Relaxed structures from a DFT study of the reaction H2O(g) → OH* + H* (dissociative adsorption) at the two atoms of one dimer (bare As and bare As) on clean GaAs(001)-c(4×4)β

They can include metastable forms and reference structures, such as a clean host or a free molecule. Learned potentials proposed many of the starting structures, and made any amorphous part.

A slab (As38Ga24H14O), relaxed in r2SCAN+rVV10 with the first 28 atoms held:
77
Lattice="11.2954 0 0 0 11.2954 0 0 0 27.5" pbc="T T F"
H 0.589 0.589 6
H 6.237 0.589 6
H 2.235 2.235 6
H 7.882 2.235 6
H 5.058 5.058 6
H 10.706 5.058 6
H 0.589 6.237 6
H 6.237 6.237 6
H 2.235 7.882 6
H 7.882 7.882 6
H 5.058 10.706 6
H 10.706 10.706 6
As 1.412 1.412 6.994
As 7.06 1.412 6.994
As 4.236 4.236 6.994
As 9.883 4.236 6.994
As 1.412 7.06 6.994
As 7.06 7.06 6.994
As 4.236 9.883 6.994
As 9.883 9.883 6.994
Ga 2.824 0 8.406
Ga 8.472 0 8.406
Ga 0 2.824 8.406
Ga 5.648 2.824 8.406
Ga 2.824 5.648 8.406
Ga 8.472 5.648 8.406
Ga 0 8.472 8.406
Ga 5.648 8.472 8.406
As 9.879 1.427 9.819
As 4.219 1.473 9.821
As 1.474 4.218 9.819
As 7.089 4.203 9.812
As 4.202 7.091 9.814
As 9.894 7.109 9.818
As 1.428 9.879 9.818
As 7.109 9.894 9.817
Ga 0.043 0.041 11.248
Ga 5.682 0.059 11.184
Ga 8.543 2.872 11.247
Ga 5.611 5.612 11.177
Ga 0.064 5.685 11.182
Ga 8.622 8.623 11.249
Ga 2.894 2.895 11.313
Ga 2.875 8.549 11.251
As 7.101 7.107 12.395
As 10.013 4.237 12.59
As 4.237 10.015 12.601
As 1.46 1.452 12.658
As 7.103 1.457 12.652
As 1.46 7.104 12.652
As 4.272 4.271 12.802
As 9.984 9.984 12.804
Ga 8.513 5.71 13.739
Ga 5.7 8.505 13.753
Ga 2.864 0.071 14.135
Ga 0.052 2.841 14.112
Ga 8.613 0.258 14.173
Ga 5.608 2.675 14.174
Ga 2.687 5.618 14.173
Ga 0.267 8.621 14.171
As 7.175 4.417 15.285
As 9.809 7.064 15.269
As 4.412 7.172 15.303
As 7.056 9.81 15.273
As 4.2 1.391 15.72
As 10.015 1.553 15.717
As 1.366 4.195 15.677
As 1.557 10.02 15.719
As 6.208 6.204 16.748
As 8.024 8.023 16.728
As 8.914 3.497 16.794
As 10.747 5.324 16.771
As 3.493 8.916 16.805
As 5.323 10.749 16.787
H 2.815 4.881 17.741
O 3.264 5.638 18.142
H 2.572 6.092 18.632

A slab (As38Ga24H14O), relaxed in r2SCAN+rVV10 with the first 28 atoms held:
77
Lattice="11.2954 0 0 0 11.2954 0 0 0 27.5" pbc="T T F"
H 0.589 0.589 6
H 6.237 0.589 6
H 2.235 2.235 6
H 7.882 2.235 6
H 5.058 5.058 6
H 10.706 5.058 6
H 0.589 6.237 6
H 6.237 6.237 6
H 2.235 7.882 6
H 7.882 7.882 6
H 5.058 10.706 6
H 10.706 10.706 6
As 1.412 1.412 6.994
As 7.06 1.412 6.994
As 4.236 4.236 6.994
As 9.883 4.236 6.994
As 1.412 7.06 6.994
As 7.06 7.06 6.994
As 4.236 9.883 6.994
As 9.883 9.883 6.994
Ga 2.824 0 8.406
Ga 8.472 0 8.406
Ga 0 2.824 8.406
Ga 5.648 2.824 8.406
Ga 2.824 5.648 8.406
Ga 8.472 5.648 8.406
Ga 0 8.472 8.406
Ga 5.648 8.472 8.406
As 9.879 1.429 9.821
As 4.219 1.474 9.818
As 1.472 4.219 9.821
As 7.091 4.201 9.813
As 4.202 7.09 9.815
As 9.894 7.108 9.816
As 1.427 9.879 9.818
As 7.109 9.893 9.818
Ga 0.044 0.043 11.249
Ga 5.683 0.062 11.181
Ga 5.613 5.61 11.176
Ga 0.058 5.683 11.184
Ga 8.624 8.621 11.246
Ga 2.894 2.893 11.311
Ga 8.547 2.876 11.254
Ga 2.872 8.547 11.251
As 7.106 7.102 12.394
As 10.013 4.24 12.604
As 4.235 10.019 12.594
As 1.46 1.455 12.659
As 7.103 1.458 12.652
As 1.453 7.103 12.653
As 4.273 4.268 12.8
As 9.985 9.98 12.802
Ga 5.708 8.516 13.735
Ga 8.512 5.713 13.756
Ga 2.862 0.07 14.133
Ga 0.074 2.858 14.124
Ga 8.612 0.252 14.166
Ga 5.604 2.67 14.174
Ga 2.679 5.609 14.166
Ga 0.26 8.617 14.176
As 7.167 4.418 15.297
As 9.799 7.066 15.297
As 4.416 7.172 15.274
As 7.062 9.801 15.272
As 4.199 1.384 15.722
As 10.024 1.544 15.704
As 1.395 4.194 15.709
As 1.558 10.018 15.718
As 8.926 3.478 16.777
As 10.758 5.308 16.772
As 6.19 6.214 16.75
As 8.007 8.031 16.759
As 3.497 8.908 16.79
As 5.326 10.741 16.781
H 8.247 4.918 19.124
O 8.34 5.876 19.075
H 9.286 6.025 19.19
